Relaxed structures from a DFT study of interstitial H in amorphous In-Sn oxide (In:Sn = 9:1)

They can include metastable forms and reference structures, such as a clean host or a free molecule. Learned potentials proposed many of the starting structures, and made any amorphous part.

A periodic cell (HIn54O93Sn6, charge +1), relaxed in r2SCAN:
154
Lattice="12.6583 0 0 0 12.6583 0 0 0 12.6583" pbc="T T T"
O 9.795 3.425 0.028
O 10.054 9.328 0.05
O 12.59 1.655 0.053
O 6.497 8.867 0.126
In 8.003 10.41 0.137
O 11.199 6.439 0.285
O 3.752 10.008 0.258
O 3.112 3.116 0.482
Sn 5.12 3.064 0.604
O 8.965 12.2 0.609
O 5.527 1.134 0.899
O 3.886 6.274 0.878
In 9.349 7.548 1.038
In 4.419 11.996 1.045
In 11.127 0.387 1.073
O 7.328 3.142 1.099
In 7.607 1.004 1.174
In 2.226 4.895 1.3
In 1.844 1.481 1.406
In 2.767 8.145 1.401
In 11.865 9.604 1.35
O 1.035 6.694 1.7
O 1.344 9.811 1.677
In 9.334 3.741 2.018
O 6.684 6.783 1.977
O 11.645 4.089 2.083
O 8.326 9.16 2.079
O 5.997 11.125 2.1
In 6.105 8.993 2.235
O 9.779 1.608 2.291
Sn 11.824 6.131 2.315
O 11.292 11.329 2.258
O 9.607 5.896 2.373
H 1.598 10.369 2.433
O 3.249 0.36 2.53
O 5.019 3.967 2.505
O 11.117 8.086 2.538
O 0.089 0.958 2.665
O 1.635 3.303 2.681
In 4.778 6.123 2.827
O 4.223 8.264 2.909
O 7.066 1.047 3.29
O 2.821 5.713 3.597
In 12.415 2.758 3.738
In 7.988 6.219 3.68
In 6.315 2.922 3.829
O 8.168 4.066 3.78
In 8.798 9.68 4.042
In 6.326 11.816 4.045
In 12.232 11.858 4.023
In 9.239 0.717 4.091
O 12.347 6.207 4.284
O 6.602 9.493 4.299
In 2.907 3.765 4.375
O 1.58 11.567 4.368
O 6.067 6.195 4.453
O 8.332 11.61 4.509
In 3.176 0.282 4.561
O 4.311 2.212 4.602
O 0.678 8.728 4.602
O 9.081 7.671 4.797
In 11.353 8.031 4.783
O 10.727 10.098 4.82
O 11.043 3.88 4.912
In 1.773 6.988 4.875
O 11.279 0.811 4.96
O 4.64 11.524 5.207
O 1.191 3.123 5.425
O 8.44 1.804 5.567
In 9.158 3.725 5.734
In 5.17 9.028 5.655
In 1.515 10.115 5.822
O 6.345 3.588 5.905
O 3.914 5.054 6.039
O 3.128 8.561 5.958
Sn 5.897 5.527 6.299
In 12.462 4.471 6.457
O 8.138 5.481 6.484
O 12.385 11.345 6.564
O 3.132 0.892 6.66
In 4.887 2.302 6.673
O 1.156 6.231 6.735
O 6.261 7.517 6.795
In 8.755 7.503 6.95
O 10.932 8.084 6.934
O 6.098 0.66 7.048
Sn 11.505 0.665 7.004
In 10.556 10.29 7.013
O 11.672 2.597 7.299
O 8.585 9.606 7.304
O 9.8 12.366 7.275
In 8.122 1.074 7.491
O 2.529 10.985 7.503
In 4.491 11.968 7.453
O 4.981 9.895 7.578
O 8.96 3.055 7.795
In 2.881 5.293 7.82
In 1.853 2.065 7.869
O 11.236 5.365 7.992
O 1.057 8.953 8.037
Sn 3.138 9.092 8.102
O 3.834 3.109 8.229
O 1.236 4.018 8.165
O 0.385 0.552 8.318
In 12.404 7.187 8.281
O 5.806 5.307 8.371
O 3.722 7.207 8.479
In 7.835 4.636 8.574
In 0.688 11.087 8.618
O 8.157 6.864 8.921
In 5.99 7.438 8.931
In 7.789 10.529 8.94
In 10.716 3.425 9.006
O 11.371 10.505 9.075
O 7.735 12.591 9.251
O 4.503 12.463 9.523
O 10.597 1.321 9.706
O 6.901 3.112 9.729
O 6.5 9.259 9.764
O 0.971 6.5 9.928
In 4.946 3.79 9.964
O 1.721 2.047 10.104
O 3.255 5.019 10.077
O 3.265 9.419 10.133
O 9.251 4.59 10.185
In 1.314 4.217 10.313
O 11.114 7.882 10.277
O 12.072 3.427 10.547
In 9.508 6.624 10.523
O 1.339 11.825 10.466
In 6.176 0.598 10.604
In 12.506 0.989 10.602
In 3.083 7.078 10.58
O 8.98 10.63 10.7
In 3.092 0.687 10.768
In 9.354 0.143 10.86
O 5.137 7.299 10.917
Sn 10.923 9.967 10.943
O 4.731 2.065 11.196
In 5.166 9.673 11.301
O 7.862 1.381 11.646
In 7.974 3.516 11.624
O 11.238 12.046 11.672
In 0.142 7.089 11.808
In 1.966 10.323 11.819
O 6.171 11.502 11.853
O 5.888 4.509 11.963
O 12.615 9.51 11.991
O 2.028 7.991 12.1
O 8.276 6.593 12.162
O 0.894 4.914 12.29
In 11.817 3.706 12.601
In 6.178 6.59 12.566
O 2.651 12.6 12.642

A periodic cell (HIn54O93Sn6, charge +1), relaxed in HSE06:
154
Lattice="12.6583 0 0 0 12.6583 0 0 0 12.6583" pbc="T T T"
O 2.624 0.057 0.026
O 12.483 1.63 0.047
O 9.785 3.494 0.028
O 6.479 8.88 0.126
O 10.052 9.38 0.08
In 8.002 10.416 0.119
O 3.715 10.092 0.191
O 11.218 6.503 0.294
O 3.142 3.12 0.446
Sn 5.144 3.059 0.598
O 8.916 12.137 0.826
O 5.491 1.107 0.878
O 3.854 6.255 0.884
In 10.986 0.373 0.983
O 7.327 3.078 1.036
In 9.364 7.581 1.041
In 4.319 12.015 1.109
In 7.548 0.958 1.169
In 2.233 4.901 1.216
In 1.88 1.559 1.422
In 2.731 8.098 1.394
In 11.874 9.633 1.367
O 1.056 6.666 1.703
O 1.343 9.73 1.735
In 9.333 3.74 2.011
O 11.649 4.144 2.048
O 6.655 6.773 1.961
O 8.296 9.134 2.104
O 5.898 11.121 2.111
In 6.09 9.002 2.222
O 11.465 11.426 2.216
O 9.817 1.631 2.304
O 9.597 5.908 2.344
Sn 11.828 6.175 2.285
O 5.056 3.964 2.483
O 11.117 8.115 2.526
H 1.597 10.238 2.518
O 3.219 0.406 2.581
O 1.693 3.42 2.639
O 0.182 1.153 2.693
In 4.772 6.13 2.816
O 4.22 8.265 2.834
O 7.041 1.06 3.281
In 7.974 6.209 3.639
In 12.45 2.942 3.691
O 2.875 5.79 3.702
In 6.312 2.926 3.835
O 8.171 4.062 3.755
In 12.433 12.121 3.873
In 6.317 11.823 4.02
In 9.263 0.678 4.06
In 8.736 9.643 4.08
O 12.331 6.247 4.244
O 6.553 9.489 4.301
In 2.921 3.824 4.372
O 6.071 6.135 4.441
O 1.635 11.601 4.438
O 8.306 11.604 4.466
In 3.222 0.322 4.601
O 4.296 2.261 4.623
O 0.648 8.74 4.665
O 9.033 7.618 4.807
In 11.319 8.031 4.783
O 11.038 3.912 4.929
In 1.736 7.017 4.897
O 10.616 10.008 4.88
O 11.265 0.735 4.975
O 4.677 11.592 5.231
O 1.175 3.224 5.341
O 8.486 1.781 5.532
In 9.154 3.708 5.721
In 5.169 9.031 5.691
O 6.379 3.569 5.899
In 1.455 10.142 5.864
O 3.123 8.599 5.97
O 3.969 4.952 6.107
Sn 5.929 5.506 6.297
In 12.475 4.429 6.483
O 8.142 5.452 6.515
O 12.373 11.311 6.636
O 3.141 0.917 6.684
In 4.882 2.352 6.686
O 1.172 6.208 6.742
O 6.225 7.491 6.798
Sn 11.518 0.631 7.003
In 8.772 7.472 6.955
O 10.927 8.04 6.955
In 10.54 10.269 7.018
O 6.074 0.711 7.094
O 11.662 2.564 7.272
O 8.585 9.566 7.339
O 9.81 12.359 7.307
In 8.115 1.046 7.428
O 2.517 10.989 7.53
In 4.484 11.996 7.477
O 4.968 9.929 7.576
O 8.949 3.022 7.785
In 2.893 5.283 7.824
In 1.91 2.018 7.972
O 11.283 5.332 8.004
O 1.065 8.946 8.057
Sn 3.137 9.097 8.089
O 1.278 3.97 8.151
In 12.428 7.167 8.247
O 0.401 0.55 8.322
O 3.865 3.059 8.299
O 5.827 5.28 8.372
O 3.717 7.208 8.472
In 7.846 4.607 8.577
In 0.674 11.082 8.643
O 8.154 6.847 8.917
In 5.983 7.394 8.935
In 7.756 10.474 8.949
In 10.724 3.407 8.976
O 11.367 10.481 9.103
O 7.718 12.547 9.192
O 4.488 12.464 9.559
O 10.652 1.316 9.659
O 6.448 9.225 9.744
O 6.921 3.119 9.768
O 0.963 6.496 9.913
In 4.963 3.798 9.992
O 3.246 5.014 10.066
O 3.269 9.391 10.118
O 1.722 2.038 10.158
O 9.264 4.577 10.171
In 1.294 4.229 10.288
O 11.092 7.875 10.322
O 12.069 3.424 10.528
In 9.495 6.607 10.512
O 1.328 11.817 10.492
In 6.2 0.569 10.597
In 12.513 0.978 10.62
In 3.09 7.072 10.562
In 9.362 0.107 10.663
O 8.97 10.605 10.684
In 3.127 0.72 10.826
O 5.134 7.267 10.922
Sn 10.907 9.947 10.956
O 4.79 2.06 11.196
In 5.17 9.689 11.304
O 7.942 1.29 11.623
In 7.996 3.445 11.607
O 11.146 12.043 11.642
In 1.958 10.254 11.737
In 0.123 7.098 11.768
O 6.267 11.466 11.788
O 5.892 4.514 11.975
O 12.606 9.524 12.007
O 2.019 7.975 12.078
O 8.292 6.67 12.154
O 0.863 4.906 12.259
In 11.806 3.683 12.579
In 6.21 6.593 12.551

A periodic cell (In54O93Sn6), relaxed in r2SCAN:
153
Lattice="12.6583 0 0 0 12.6583 0 0 0 12.6583" pbc="T T T"
O 2.638 0.005 0.025
O 12.555 1.669 0.022
O 9.788 3.455 0.03
O 10.058 9.323 0.04
O 6.484 8.859 0.112
In 8.018 10.391 0.102
O 3.813 10.078 0.237
O 11.222 6.431 0.266
O 3.136 3.149 0.463
Sn 5.137 3.051 0.62
O 8.977 12.191 0.596
O 5.515 1.104 0.89
O 3.9 6.306 0.895
In 11.108 0.371 1.019
In 9.371 7.557 1.032
O 7.324 3.109 1.111
In 4.352 12.005 1.134
In 7.593 0.967 1.171
In 2.251 4.938 1.273
In 11.962 9.583 1.317
In 1.861 1.536 1.383
O 1.348 9.888 1.439
In 2.69 8.235 1.46
O 1.047 6.69 1.751
In 9.345 3.726 2.023
O 6.685 6.792 1.982
O 11.649 4.09 2.071
O 8.317 9.164 2.063
O 5.989 11.146 2.105
In 6.094 9.013 2.213
O 11.29 11.317 2.219
O 9.801 1.596 2.282
Sn 11.826 6.134 2.305
O 9.614 5.892 2.36
O 5.022 3.962 2.519
O 11.12 8.092 2.512
O 3.245 0.444 2.575
O 0.117 0.998 2.596
O 1.656 3.346 2.654
In 4.773 6.149 2.826
O 4.221 8.289 2.916
O 7.08 1.04 3.286
O 2.844 5.735 3.638
In 12.44 2.779 3.707
In 7.988 6.218 3.66
In 6.336 2.915 3.831
O 8.18 4.066 3.774
In 12.396 11.906 3.834
In 8.804 9.668 4.026
In 9.312 0.675 4.08
In 6.349 11.819 4.053
O 12.333 6.215 4.282
O 6.605 9.492 4.287
In 2.935 3.773 4.357
O 6.071 6.16 4.445
O 8.349 11.601 4.508
In 3.226 0.326 4.602
O 4.343 2.23 4.635
O 0.679 8.751 4.597
O 1.599 11.706 4.573
O 9.069 7.654 4.788
In 11.349 8.038 4.769
O 10.706 10.065 4.836
O 11.357 0.742 4.907
O 11.056 3.856 4.899
In 1.756 7.003 4.872
O 4.667 11.536 5.216
O 1.204 3.122 5.374
O 8.495 1.782 5.535
In 5.168 9.024 5.639
In 9.172 3.716 5.724
O 6.398 3.568 5.916
In 1.49 10.121 5.861
O 3.129 8.57 5.961
O 3.949 4.981 6.06
Sn 5.92 5.508 6.295
In 12.486 4.426 6.45
O 8.154 5.468 6.483
O 12.4 11.29 6.64
O 3.181 0.903 6.706
In 4.92 2.321 6.708
O 1.169 6.204 6.725
O 6.263 7.502 6.781
Sn 11.588 0.599 6.947
In 8.757 7.492 6.945
O 10.928 8.054 6.929
In 10.553 10.272 7.011
O 6.124 0.659 7.053
O 11.694 2.537 7.274
O 8.581 9.593 7.313
O 9.846 12.368 7.253
In 8.165 1.047 7.455
O 2.547 10.978 7.546
In 4.511 11.961 7.464
O 5.008 9.892 7.564
O 8.97 3.033 7.78
In 2.893 5.281 7.819
In 1.895 2.028 7.936
O 11.246 5.315 7.956
O 1.07 8.929 8.026
Sn 3.159 9.083 8.106
O 1.26 3.983 8.153
O 3.856 3.089 8.274
In 12.395 7.158 8.265
O 0.411 0.521 8.351
O 5.817 5.28 8.362
O 3.74 7.187 8.456
In 7.839 4.605 8.565
In 0.705 11.04 8.681
O 8.152 6.836 8.911
In 5.996 7.412 8.923
In 7.759 10.523 8.935
In 10.731 3.388 8.981
O 11.366 10.484 9.064
O 7.764 12.589 9.23
O 4.525 12.438 9.542
O 6.899 3.093 9.734
O 10.606 1.333 9.754
O 6.498 9.23 9.758
O 0.972 6.488 9.9
In 4.951 3.793 9.995
O 1.734 2.037 10.144
O 3.26 5.023 10.077
O 3.289 9.377 10.128
O 9.251 4.556 10.172
O 11.071 7.834 10.209
In 1.322 4.226 10.31
O 12.075 3.474 10.526
In 9.489 6.585 10.524
O 1.364 11.799 10.525
In 6.204 0.606 10.59
In 12.518 0.958 10.606
In 3.103 7.096 10.577
O 8.979 10.608 10.673
In 3.11 0.657 10.79
In 9.359 0.117 10.852
O 5.163 7.245 10.894
Sn 10.895 9.91 10.904
O 4.744 2.049 11.201
In 5.165 9.706 11.283
O 7.882 1.376 11.649
In 7.977 3.505 11.626
O 11.247 12.009 11.655
In 0.151 7.11 11.767
O 6.297 11.478 11.775
O 12.583 9.397 11.851
O 5.904 4.495 11.978
In 1.895 10.341 11.997
O 2.06 7.941 12.117
O 8.278 6.584 12.175
O 0.902 4.921 12.288
In 11.81 3.728 12.578
In 6.171 6.596 12.573

A periodic cell (HIn54O93Sn6, charge -1), relaxed in r2SCAN:
154
Lattice="12.6583 0 0 0 12.6583 0 0 0 12.6583" pbc="T T T"
O 6.621 8.899 0.029
O 9.673 3.553 0.113
O 10.05 9.333 0.076
In 8.061 10.454 0.181
O 11.194 6.409 0.295
O 3.159 3.401 0.475
Sn 5.124 3.105 0.682
O 8.983 12.258 0.76
O 4.238 9.66 0.934
In 11.057 0.451 1.047
O 3.859 6.458 1.037
O 5.248 1.143 1.106
In 9.317 7.572 1.06
In 7.346 0.817 1.209
In 1.814 1.876 1.241
O 7.221 3.007 1.153
In 4.385 11.874 1.181
In 11.901 9.565 1.309
In 2.219 5.095 1.394
O 1.379 10.062 1.457
In 2.748 8.309 1.623
O 0.959 6.862 1.729
O 6.619 6.871 2.006
In 9.337 3.689 2.12
O 11.649 4.126 2.108
O 8.288 9.165 2.104
O 6.219 11.319 2.07
O 11.607 11.4 2.134
In 6.003 9.103 2.164
O 2.88 0.128 2.4
O 0.222 1.114 2.407
O 9.988 1.683 2.448
O 9.582 5.903 2.382
Sn 11.769 6.156 2.358
O 11.063 8.114 2.524
O 5.015 4.028 2.57
O 1.648 3.43 2.697
In 0.924 11.791 2.722
In 4.756 6.177 2.925
O 7.046 1.085 3.321
O 4.237 8.27 3.339
O 2.752 5.787 3.65
In 7.959 6.236 3.664
In 12.361 2.692 3.769
In 6.334 2.942 3.842
O 8.156 4.097 3.815
In 8.686 9.637 4.098
In 6.399 11.892 4.132
In 9.548 0.591 4.157
O 12.311 6.287 4.313
O 6.54 9.58 4.275
In 2.87 3.842 4.433
In 3.228 0.411 4.547
O 6.083 6.086 4.485
O 0.632 8.837 4.516
O 8.39 11.635 4.534
O 4.269 2.25 4.583
O 1.557 11.889 4.643
O 11.527 0.925 4.847
In 11.302 8.079 4.812
O 11.034 3.956 4.915
In 1.691 7.075 4.928
O 8.999 7.606 4.856
O 10.525 9.982 4.949
O 4.602 11.595 5.091
O 1.16 3.14 5.41
O 8.559 1.785 5.476
In 4.998 8.899 5.461
In 9.178 3.721 5.766
In 1.346 10.238 5.814
O 6.335 3.54 5.945
O 2.943 8.583 5.987
O 3.903 5.025 6.071
Sn 5.892 5.494 6.348
In 12.445 4.441 6.495
O 8.1 5.441 6.578
O 3.174 0.929 6.696
In 4.905 2.261 6.728
O 12.355 11.261 6.705
Sn 11.686 0.637 6.809
O 1.12 6.218 6.772
O 6.135 7.49 6.773
O 6.149 0.583 6.893
In 8.766 7.47 7.014
O 10.902 8.06 6.99
In 10.476 10.306 7.051
O 9.918 12.437 7.174
O 11.627 2.571 7.301
In 8.183 1.006 7.366
O 8.53 9.58 7.422
O 4.887 9.859 7.396
In 4.474 11.924 7.37
O 2.468 10.993 7.542
O 8.905 3.004 7.81
In 2.856 5.294 7.849
In 1.918 2.037 8
O 11.172 5.356 7.971
Sn 3.076 9.087 8.071
O 1.235 3.989 8.206
O 1.002 8.937 8.15
O 0.409 0.559 8.315
O 3.847 3.114 8.275
O 5.763 5.279 8.42
In 12.344 7.172 8.35
O 3.686 7.204 8.474
In 7.743 4.547 8.605
In 0.632 11.063 8.676
In 5.931 7.467 8.93
In 10.684 3.407 9.002
O 8.073 6.881 8.965
In 7.692 10.518 9.027
O 11.295 10.523 9.104
O 7.796 12.61 9.194
O 4.52 0.025 9.359
O 6.22 9.374 9.71
O 6.79 2.988 9.764
O 10.609 1.445 9.897
O 0.98 6.557 9.996
In 4.877 3.779 10.061
O 3.218 5.036 10.114
O 3.237 9.365 10.142
O 1.684 2.037 10.204
O 9.117 4.531 10.196
O 11.002 7.847 10.226
In 1.284 4.242 10.374
In 6.197 0.7 10.494
O 11.926 3.955 10.534
In 9.46 6.548 10.531
In 12.491 0.887 10.642
In 3.088 7.128 10.601
O 1.246 11.828 10.554
O 8.936 10.613 10.728
In 3.104 0.58 10.828
In 9.329 0.142 10.858
O 5.142 7.234 10.916
Sn 10.855 9.898 10.924
O 4.69 2.039 11.31
In 5.128 9.865 11.432
O 7.837 1.35 11.704
In 7.906 3.479 11.691
O 11.177 11.981 11.663
In 1.902 10.175 11.787
O 6.395 11.586 11.788
In 0.197 7.079 11.897
O 12.56 9.354 11.889
O 3.572 11.495 11.942
O 5.904 4.53 12.009
O 8.28 6.566 12.207
O 2.118 8.039 12.209
O 0.917 4.951 12.381
H 2.155 0.753 12.554
O 12.324 1.81 12.576
In 11.683 3.878 12.58
In 6.189 6.666 12.581

A periodic cell (HIn54O93Sn6, charge -1), relaxed in HSE06:
154
Lattice="12.6583 0 0 0 12.6583 0 0 0 12.6583" pbc="T T T"
O 6.618 8.911 0.034
O 9.668 3.675 0.119
O 10.047 9.369 0.088
In 8.057 10.451 0.171
O 11.233 6.484 0.334
O 3.217 3.406 0.48
Sn 5.174 3.12 0.676
O 4.216 9.644 0.869
O 8.922 12.206 0.905
In 10.953 0.411 1.013
O 5.248 1.141 1.056
O 7.246 2.961 1.086
O 3.828 6.452 1.057
In 9.361 7.592 1.063
In 7.328 0.812 1.217
In 4.392 11.866 1.158
In 11.912 9.588 1.303
In 1.981 1.879 1.353
In 2.218 5.096 1.352
O 1.382 10.067 1.461
In 2.747 8.299 1.599
O 1.009 6.838 1.795
O 6.597 6.859 1.991
In 9.38 3.713 2.128
O 11.665 4.15 2.107
O 8.274 9.129 2.12
O 6.161 11.286 2.087
O 11.649 11.439 2.094
In 5.99 9.095 2.155
O 2.931 0.136 2.414
O 0.311 1.173 2.424
O 9.598 5.933 2.39
Sn 11.798 6.182 2.354
O 10.004 1.697 2.457
O 5.084 4.037 2.544
O 11.1 8.145 2.529
O 1.711 3.494 2.69
In 0.944 11.834 2.693
In 4.751 6.182 2.924
O 6.964 1.097 3.311
O 4.256 8.291 3.303
In 7.95 6.243 3.636
In 12.354 2.697 3.762
O 8.161 4.104 3.789
O 2.802 5.828 3.751
In 6.329 2.956 3.856
In 8.66 9.634 4.098
In 6.394 11.89 4.112
In 9.575 0.591 4.158
O 12.289 6.309 4.312
O 6.525 9.59 4.293
In 2.849 3.88 4.466
O 6.086 6.068 4.481
O 8.39 11.649 4.46
In 3.241 0.419 4.572
O 4.227 2.283 4.592
O 0.61 8.838 4.595
O 1.598 11.862 4.604
In 11.284 8.087 4.81
O 11.531 0.92 4.862
O 11.021 3.941 4.921
In 1.67 7.091 4.949
O 8.97 7.601 4.857
O 10.481 9.966 4.969
O 4.632 11.649 5.122
O 1.123 3.177 5.366
O 8.559 1.778 5.455
In 4.995 8.907 5.477
In 9.162 3.715 5.748
In 1.352 10.263 5.824
O 6.339 3.542 5.934
O 2.95 8.6 5.998
O 3.93 4.957 6.138
Sn 5.902 5.491 6.345
In 12.443 4.423 6.496
O 8.103 5.434 6.587
O 3.171 0.942 6.708
In 4.885 2.299 6.724
O 12.346 11.26 6.71
Sn 11.679 0.641 6.822
O 1.129 6.205 6.778
O 6.086 7.478 6.779
O 6.126 0.638 6.944
In 8.78 7.463 7.005
O 10.901 8.045 6.993
In 10.472 10.304 7.055
O 9.912 12.441 7.165
In 8.167 1.005 7.339
O 11.628 2.569 7.295
O 8.537 9.564 7.426
O 4.871 9.888 7.399
In 4.472 11.951 7.392
O 2.457 10.993 7.554
O 8.902 2.993 7.794
In 2.856 5.3 7.869
O 11.215 5.344 7.982
In 1.944 2.016 8.05
Sn 3.079 9.101 8.083
O 1.266 3.966 8.2
O 1.016 8.935 8.189
O 0.424 0.555 8.289
O 3.869 3.074 8.323
In 12.367 7.165 8.323
O 5.786 5.267 8.416
O 3.672 7.215 8.493
In 7.753 4.532 8.6
In 0.617 11.062 8.68
O 8.072 6.891 8.947
In 5.922 7.437 8.936
In 10.695 3.403 8.986
In 7.666 10.468 9.018
O 11.284 10.5 9.102
O 7.765 12.563 9.152
O 4.512 -0.001 9.392
O 6.195 9.344 9.71
O 10.638 1.404 9.797
O 6.817 3.007 9.795
O 0.97 6.532 9.979
In 4.894 3.781 10.074
O 3.218 5.031 10.113
O 1.675 2.019 10.225
O 9.137 4.539 10.172
O 3.246 9.366 10.164
O 11.006 7.835 10.264
In 1.276 4.247 10.363
In 6.199 0.669 10.509
O 11.946 3.85 10.54
In 9.442 6.557 10.507
In 3.092 7.122 10.611
O 1.205 11.823 10.558
In 9.338 0.113 10.696
In 12.476 0.882 10.655
O 8.91 10.582 10.707
In 3.108 0.604 10.853
O 5.144 7.195 10.922
Sn 10.839 9.901 10.928
O 4.715 2.034 11.291
In 5.117 9.855 11.435
O 11.089 11.954 11.626
O 7.907 1.285 11.663
In 7.941 3.427 11.671
In 0.158 7.099 11.835
In 1.895 10.177 11.786
O 6.363 11.572 11.798
O 12.549 9.378 11.891
O 5.937 4.534 12.01
O 3.516 11.534 11.964
O 8.311 6.64 12.195
O 2.075 8.019 12.189
O 0.891 4.939 12.369
H 2.056 0.835 12.565
O 12.139 1.736 12.556
In 11.699 3.814 12.588
In 6.238 6.671 12.565

A periodic cell (HIn54O93Sn6, charge +1), relaxed in r2SCAN:
154
Lattice="12.6583 0 0 0 12.6583 0 0 0 12.6583" pbc="T T T"
O 9.79 3.447 0.036
O 2.652 12.653 0.037
O 12.574 1.651 0.096
O 6.495 8.877 0.12
O 10.054 9.341 0.052
In 8.018 10.405 0.129
O 11.214 6.442 0.284
O 3.812 10.057 0.262
O 3.107 3.125 0.515
Sn 5.114 3.072 0.626
O 8.969 12.21 0.604
O 3.875 6.304 0.915
O 5.499 1.14 0.958
In 9.375 7.57 1.04
In 11.128 0.353 1.107
O 7.322 3.13 1.12
In 4.404 12.003 1.09
In 7.586 0.989 1.178
In 2.232 4.915 1.315
In 1.82 1.485 1.441
In 11.972 9.589 1.365
In 2.694 8.219 1.47
O 1.37 9.91 1.54
O 1.036 6.684 1.779
In 9.332 3.74 2.026
O 6.669 6.8 1.992
O 11.635 4.079 2.108
O 8.312 9.16 2.082
O 6.013 11.15 2.112
In 6.086 9.014 2.221
O 9.791 1.611 2.306
Sn 11.814 6.124 2.321
O 11.242 11.283 2.281
O 9.603 5.902 2.374
O 5.022 3.981 2.523
O 11.118 8.088 2.538
O 3.183 0.304 2.595
O 0.089 0.901 2.72
O 1.625 3.296 2.708
In 4.764 6.148 2.84
O 4.216 8.293 2.944
O 7.072 1.053 3.305
H 1.84 11.095 3.433
O 2.828 5.71 3.634
In 7.975 6.234 3.667
In 12.406 2.721 3.762
In 6.324 2.936 3.835
O 8.172 4.079 3.789
In 8.784 9.682 4.034
In 9.226 0.737 4.097
In 6.34 11.815 4.064
In 12.104 11.77 4.092
O 12.313 6.189 4.305
O 6.593 9.508 4.3
O 1.583 11.464 4.307
In 2.9 3.77 4.399
O 6.06 6.204 4.468
O 8.347 11.615 4.529
In 3.24 0.355 4.607
O 4.336 2.243 4.629
O 0.648 8.725 4.589
O 9.065 7.676 4.805
In 11.319 8.008 4.78
O 10.707 10.084 4.84
In 1.73 6.972 4.86
O 11.269 0.813 4.988
O 11.048 3.837 4.956
O 4.639 11.554 5.21
O 1.198 3.103 5.451
O 8.434 1.809 5.584
In 5.158 8.997 5.636
In 9.145 3.736 5.742
O 6.371 3.591 5.921
In 1.451 10.017 5.922
O 3.119 8.547 5.969
O 3.928 5.002 6.077
Sn 5.903 5.526 6.312
In 12.467 4.463 6.474
O 8.142 5.484 6.504
O 12.414 11.354 6.461
O 3.108 0.902 6.662
In 4.894 2.342 6.712
O 1.149 6.23 6.736
O 6.26 7.515 6.809
O 10.934 8.083 6.936
Sn 11.524 0.654 7.032
In 8.742 7.509 6.964
In 10.571 10.285 7.037
O 6.09 0.681 7.063
O 8.596 9.608 7.321
O 9.821 12.355 7.291
O 11.772 2.569 7.368
In 8.129 1.073 7.499
O 4.997 9.912 7.546
O 2.532 10.986 7.504
In 4.494 11.98 7.46
O 8.992 3.047 7.804
In 2.879 5.306 7.84
In 1.816 2.07 7.889
O 11.229 5.347 7.995
O 1.068 8.958 8.004
Sn 3.182 9.094 8.12
O 1.244 4.037 8.192
O 0.402 0.481 8.341
O 3.817 3.08 8.274
In 12.386 7.175 8.294
O 5.81 5.29 8.38
O 3.737 7.198 8.479
In 7.837 4.618 8.581
In 0.751 11.059 8.716
O 8.15 6.855 8.932
In 7.77 10.536 8.94
In 10.73 3.421 9.029
In 5.997 7.419 8.953
O 11.412 10.506 9.059
O 7.743 12.599 9.25
O 4.497 12.467 9.532
O 10.607 1.316 9.728
O 6.89 3.095 9.732
O 6.48 9.263 9.754
O 0.967 6.512 9.926
In 4.94 3.793 9.99
O 1.707 2.036 10.122
O 3.256 5.033 10.098
O 3.275 9.398 10.13
O 9.242 4.578 10.195
O 11.077 7.873 10.23
In 1.32 4.225 10.341
In 9.493 6.612 10.54
In 6.181 0.614 10.593
In 12.506 0.978 10.643
O 12.079 3.429 10.574
In 3.091 7.108 10.601
O 1.359 11.816 10.559
O 8.99 10.635 10.677
In 3.091 0.684 10.796
In 9.356 0.143 10.886
O 5.152 7.281 10.921
Sn 10.91 9.949 10.928
O 4.731 2.063 11.226
In 5.157 9.705 11.296
In 7.967 3.519 11.64
O 7.858 1.389 11.657
O 11.248 12.032 11.684
In 0.147 7.122 11.797
O 6.229 11.512 11.828
O 12.588 9.44 11.911
O 5.893 4.508 11.98
O 2.045 7.969 12.137
In 1.895 10.386 12.06
O 8.277 6.593 12.188
O 0.893 4.923 12.314
In 11.816 3.712 12.624
In 6.174 6.603 12.583
